Relaxed structures from a DFT study of GaMe3 adsorbed on bare InP(110)

They can include metastable forms and reference structures, such as a clean host or a free molecule. Learned potentials proposed many of the starting structures, and made any amorphous part.

A slab (C3GaH9In30P30), relaxed in r2SCAN+rVV10 with the first 24 atoms held:
73
Lattice="12.4857 0 0 0 11.7716 0 0 0 30" pbc="T T F"
P 2.082 1.655 5
P 6.243 1.657 5.001
P 10.404 1.655 5
P 2.081 7.543 5.002
P 6.243 7.545 5.001
P 10.405 7.543 5.002
In 0 0.414 5.651
In 4.163 0.413 5.651
In 8.323 0.413 5.651
In 0 6.3 5.651
In 4.162 6.301 5.651
In 8.323 6.301 5.651
In 2.083 2.927 7.23
In 6.243 2.928 7.231
In 10.403 2.927 7.23
In 2.08 8.813 7.234
In 6.243 8.815 7.232
In 10.406 8.813 7.234
P 0 4.403 7.308
P 4.162 4.407 7.311
P 8.323 4.407 7.311
P 0 10.293 7.313
P 4.161 10.292 7.313
P 8.325 10.292 7.313
In -0.001 0.001 9.397
In 4.152 0.008 9.39
In 8.333 0.008 9.39
P 2.076 1.508 9.393
P 6.242 1.495 9.383
P 10.409 1.508 9.393
In -0.001 5.887 9.395
In 4.16 5.908 9.384
In 8.325 5.907 9.385
P 2.074 7.394 9.391
P 6.243 7.401 9.388
P 10.41 7.394 9.392
In 2.09 2.94 11.539
In 10.394 2.94 11.54
In 6.242 2.974 11.483
P -0.001 4.407 11.485
P 4.157 4.434 11.455
P 8.327 4.433 11.457
P -0.001 10.273 11.471
P 4.16 10.272 11.457
P 8.324 10.273 11.458
In 2.081 8.782 11.569
In 6.242 8.782 11.569
In 10.402 8.782 11.57
In 4.076 0.365 13.124
In 8.406 0.367 13.125
In 12.484 0.4 13.115
In 12.484 6.296 13.163
In 4.161 6.222 13.268
In 8.321 6.223 13.268
P 6.241 1.553 13.646
P 2.06 1.668 13.789
P 10.423 1.668 13.789
P 2.078 7.534 13.804
P 6.241 7.548 13.779
P 10.405 7.533 13.804
H 4.281 4.034 14.304
H 8.196 4.034 14.314
C 4.597 4.22 15.337
C 7.879 4.213 15.349
H 4.91 5.258 15.507
H 7.575 5.252 15.524
Ga 6.235 3.083 15.656
H 3.741 4.002 15.978
H 8.732 3.984 15.989
H 5.328 1.194 17.146
H 7.098 1.182 17.161
C 6.217 1.826 17.17
H 6.212 2.376 18.114

A slab (C3GaH9In30P30), relaxed in r2SCAN+rVV10 with the first 24 atoms held:
73
Lattice="12.4857 0 0 0 11.7716 0 0 0 30" pbc="T T F"
P 2.082 1.655 5
P 6.243 1.657 5.001
P 10.404 1.655 5
P 2.081 7.543 5.002
P 6.243 7.545 5.001
P 10.405 7.543 5.002
In 0 0.414 5.651
In 4.163 0.413 5.651
In 8.323 0.413 5.651
In 0 6.3 5.651
In 4.162 6.301 5.651
In 8.323 6.301 5.651
In 2.083 2.927 7.23
In 6.243 2.928 7.231
In 10.403 2.927 7.23
In 2.08 8.813 7.234
In 6.243 8.815 7.232
In 10.406 8.813 7.234
P 0 4.403 7.308
P 4.162 4.407 7.311
P 8.323 4.407 7.311
P 0 10.293 7.313
P 4.161 10.292 7.313
P 8.325 10.292 7.313
In 4.162 0.016 9.392
In 8.326 0.02 9.385
In 12.484 0.004 9.399
P 2.077 1.504 9.388
P 6.242 1.513 9.385
P 10.409 1.509 9.39
In 0 5.883 9.393
In 4.151 5.899 9.384
In 8.335 5.893 9.389
P 2.074 7.397 9.396
P 6.244 7.382 9.385
P 10.411 7.393 9.394
P 4.155 4.386 11.442
P 8.325 4.384 11.455
P 12.48 4.383 11.466
In 2.091 8.827 11.546
In 10.389 8.829 11.539
In 6.254 8.861 11.485
P -0.001 10.293 11.489
P 4.163 10.317 11.474
P 8.333 10.332 11.457
In 2.079 2.897 11.561
In 6.239 2.9 11.561
In 10.4 2.889 11.573
In 4.064 6.24 13.116
In 8.403 6.243 13.127
In 12.482 6.279 13.111
In 0.006 0.411 13.166
In 8.334 0.333 13.303
In 4.176 0.365 13.255
P 6.231 7.42 13.645
P 2.084 1.655 13.801
P 6.247 1.688 13.776
P 10.418 1.653 13.816
P 2.055 7.545 13.791
P 10.42 7.547 13.784
H 7.21 10.425 14.202
H 4.223 9.89 14.393
H 8.671 9.705 15.004
C 7.698 10.173 15.148
C 4.539 10.005 15.438
Ga 6.199 8.9 15.685
H 4.816 11.044 15.659
H 7.719 11.013 15.845
H 3.683 9.736 16.057
H 7.393 7.132 17.11
C 6.45 7.675 17.198
H 5.638 6.948 17.253
H 6.467 8.233 18.137

A slab (C3GaH9In30P30), relaxed in r2SCAN+rVV10 with the first 24 atoms held:
73
Lattice="12.4857 0 0 0 11.7716 0 0 0 30" pbc="T T F"
P 2.082 1.655 5
P 6.243 1.657 5.001
P 10.404 1.655 5
P 2.081 7.543 5.002
P 6.243 7.545 5.001
P 10.405 7.543 5.002
In 0 0.414 5.651
In 4.163 0.413 5.651
In 8.323 0.413 5.651
In 0 6.3 5.651
In 4.162 6.301 5.651
In 8.323 6.301 5.651
In 2.083 2.927 7.23
In 6.243 2.928 7.231
In 10.403 2.927 7.23
In 2.08 8.813 7.234
In 6.243 8.815 7.232
In 10.406 8.813 7.234
P 0 4.403 7.308
P 4.162 4.407 7.311
P 8.323 4.407 7.311
P 0 10.293 7.313
P 4.161 10.292 7.313
P 8.325 10.292 7.313
In 4.154 0.01 9.4
In 8.321 0.004 9.405
P 2.071 1.498 9.379
P 6.242 1.502 9.379
P 10.406 1.496 9.385
In 0.002 5.888 9.391
In 4.147 5.902 9.379
In 8.338 5.907 9.377
P 2.073 7.4 9.397
P 6.242 7.385 9.386
P 10.412 7.405 9.402
In -0.001 11.766 9.404
P 4.146 4.355 11.416
P 8.319 4.371 11.414
In 10.418 2.913 11.538
P 0.023 4.38 11.455
In 2.116 8.849 11.535
In 6.201 8.901 11.456
P 0.005 10.299 11.508
P 8.318 10.322 11.523
P 4.146 10.376 11.496
In 2.09 2.842 11.576
In 6.226 2.876 11.559
In 10.399 8.838 11.553
In 4.019 6.182 13.095
In 8.45 6.207 13.086
In 12.482 6.269 13.103
In 0.014 0.433 13.179
In 8.291 0.478 13.191
In 4.158 0.207 13.551
P 6.225 7.338 13.555
P 2.084 1.662 13.822
P 6.223 1.723 13.79
P 10.409 1.681 13.784
P 2.058 7.539 13.78
P 10.424 7.536 13.795
H 5.619 10.198 14.474
H 3.942 9.551 14.9
H 8.274 9.818 14.94
C 4.679 10.343 15.014
Ga 6.181 8.528 15.649
C 7.845 9.541 15.908
H 4.795 10.735 16.02
H 8.599 8.95 16.43
H 4.093 7.362 16.532
H 7.652 10.446 16.487
C 5.081 7.566 16.947
H 5.552 6.614 17.204
H 4.96 8.148 17.862

A slab (C3GaH9In30P30), relaxed in r2SCAN+rVV10 with the first 24 atoms held:
73
Lattice="12.4857 0 0 0 11.7716 0 0 0 30" pbc="T T F"
P 2.082 1.655 5
P 6.243 1.657 5.001
P 10.404 1.655 5
P 2.081 7.543 5.002
P 6.243 7.545 5.001
P 10.405 7.543 5.002
In 0 0.414 5.651
In 4.163 0.413 5.651
In 8.323 0.413 5.651
In 0 6.3 5.651
In 4.162 6.301 5.651
In 8.323 6.301 5.651
In 2.083 2.927 7.23
In 6.243 2.928 7.231
In 10.403 2.927 7.23
In 2.08 8.813 7.234
In 6.243 8.815 7.232
In 10.406 8.813 7.234
P 0 4.403 7.308
P 4.162 4.407 7.311
P 8.323 4.407 7.311
P 0 10.293 7.313
P 4.161 10.292 7.313
P 8.325 10.292 7.313
In -0.001 0.017 9.393
In 4.163 0.003 9.399
In 8.32 0.021 9.384
P 2.085 1.504 9.388
P 6.237 1.51 9.391
P 10.405 1.513 9.385
In 0.011 5.897 9.381
In 4.162 5.887 9.395
In 8.312 5.894 9.389
P 2.086 7.397 9.396
P 6.237 7.395 9.394
P 10.404 7.381 9.386
P 0.007 4.386 11.441
P 4.167 4.385 11.467
P 8.321 4.385 11.454
In 2.071 8.828 11.546
In 6.258 8.831 11.539
In 10.393 8.861 11.486
P 4.162 10.294 11.49
P 8.314 10.333 11.456
P 12.484 10.318 11.476
In 2.083 2.897 11.56
In 6.247 2.89 11.574
In 10.407 2.901 11.56
In 0.097 6.24 13.113
In 8.245 6.244 13.128
In 4.167 6.281 13.111
In 4.156 0.413 13.166
In 8.312 0.333 13.303
In 12.47 0.367 13.255
P 10.418 7.421 13.645
P 2.077 1.656 13.8
P 6.229 1.655 13.817
P 10.398 1.689 13.775
P 2.107 7.545 13.791
P 6.229 7.549 13.785
H 9.413 10.402 14.188
H 12.458 9.868 14.409
H 7.964 9.7 15.023
C 8.94 10.167 15.147
C 12.103 10.019 15.436
H 11.801 11.06 15.61
Ga 10.448 8.904 15.683
H 8.931 11.017 15.832
H 0.454 9.79 16.097
H 9.277 7.114 17.098
C 10.207 7.675 17.195
H 11.034 6.965 17.258
H 10.17 8.233 18.133

A slab (C3GaH9In30P30), relaxed in r2SCAN+rVV10 with the first 24 atoms held:
73
Lattice="12.4857 0 0 0 11.7716 0 0 0 30" pbc="T T F"
P 2.082 1.655 5
P 6.243 1.657 5.001
P 10.404 1.655 5
P 2.081 7.543 5.002
P 6.243 7.545 5.001
P 10.405 7.543 5.002
In 0 0.414 5.651
In 4.163 0.413 5.651
In 8.323 0.413 5.651
In 0 6.3 5.651
In 4.162 6.301 5.651
In 8.323 6.301 5.651
In 2.083 2.927 7.23
In 6.243 2.928 7.231
In 10.403 2.927 7.23
In 2.08 8.813 7.234
In 6.243 8.815 7.232
In 10.406 8.813 7.234
P 0 4.403 7.308
P 4.162 4.407 7.311
P 8.323 4.407 7.311
P 0 10.293 7.313
P 4.161 10.292 7.313
P 8.325 10.292 7.313
P 2.076 1.463 9.349
In 8.33 0 9.399
P 6.248 1.501 9.39
P 10.404 1.501 9.379
In 4.163 5.91 9.383
In 8.327 5.893 9.391
In 12.481 5.907 9.381
P 2.08 7.406 9.403
P 6.248 7.398 9.391
P 10.401 7.399 9.391
In 4.177 11.768 9.396
In 12.462 11.754 9.427
In 2.057 2.95 11.406
P 4.163 4.397 11.448
In 6.264 2.945 11.526
P 8.359 4.388 11.455
P 12.469 4.409 11.456
In 6.252 8.814 11.549
In 10.441 8.825 11.545
P 4.151 10.278 11.48
P 8.333 10.291 11.486
P 12.475 10.353 11.53
In 10.433 2.859 11.563
In 2.023 8.828 11.57
In 4.298 0.405 13.111
In 8.366 0.42 13.143
In 4.171 6.289 13.115
In 8.331 6.281 13.108
In 12.475 6.286 13.145
P 2.04 1.465 13.523
In 12.306 11.763 13.69
P 6.295 1.691 13.787
P 10.4 1.677 13.8
P 2.086 7.51 13.78
P 6.251 7.524 13.769
P 10.396 7.533 13.774
H 4.663 3.94 14.779
H 12.135 3.909 14.796
Ga 2.158 3.3 14.922
H 1.057 10.032 15.415
C 0.449 4.042 15.529
C 3.867 4.045 15.52
C 0.112 10.571 15.479
H 11.785 9.85 15.573
H 0.554 5.091 15.815
H 3.749 5.089 15.824
H 0.118 11.227 16.349
H 0.124 3.495 16.42
H 4.205 3.487 16.399

The free adsorbate (C3GaH9), relaxed in r2SCAN+rVV10:
13
C3GaH9
Ga 0.003 -0.002 0.016
C -1.683 0.783 -0.606
H -2.513 0.566 0.067
H -1.935 0.353 -1.58
H -1.609 1.863 -0.743
C 1.702 0.792 -0.557
H 1.864 0.573 -1.616
H 2.557 0.406 -0.003
H 1.682 1.879 -0.462
C -0.016 -1.578 1.18
H 0.012 -1.245 2.223
H -0.919 -2.175 1.056
H 0.857 -2.214 1.025
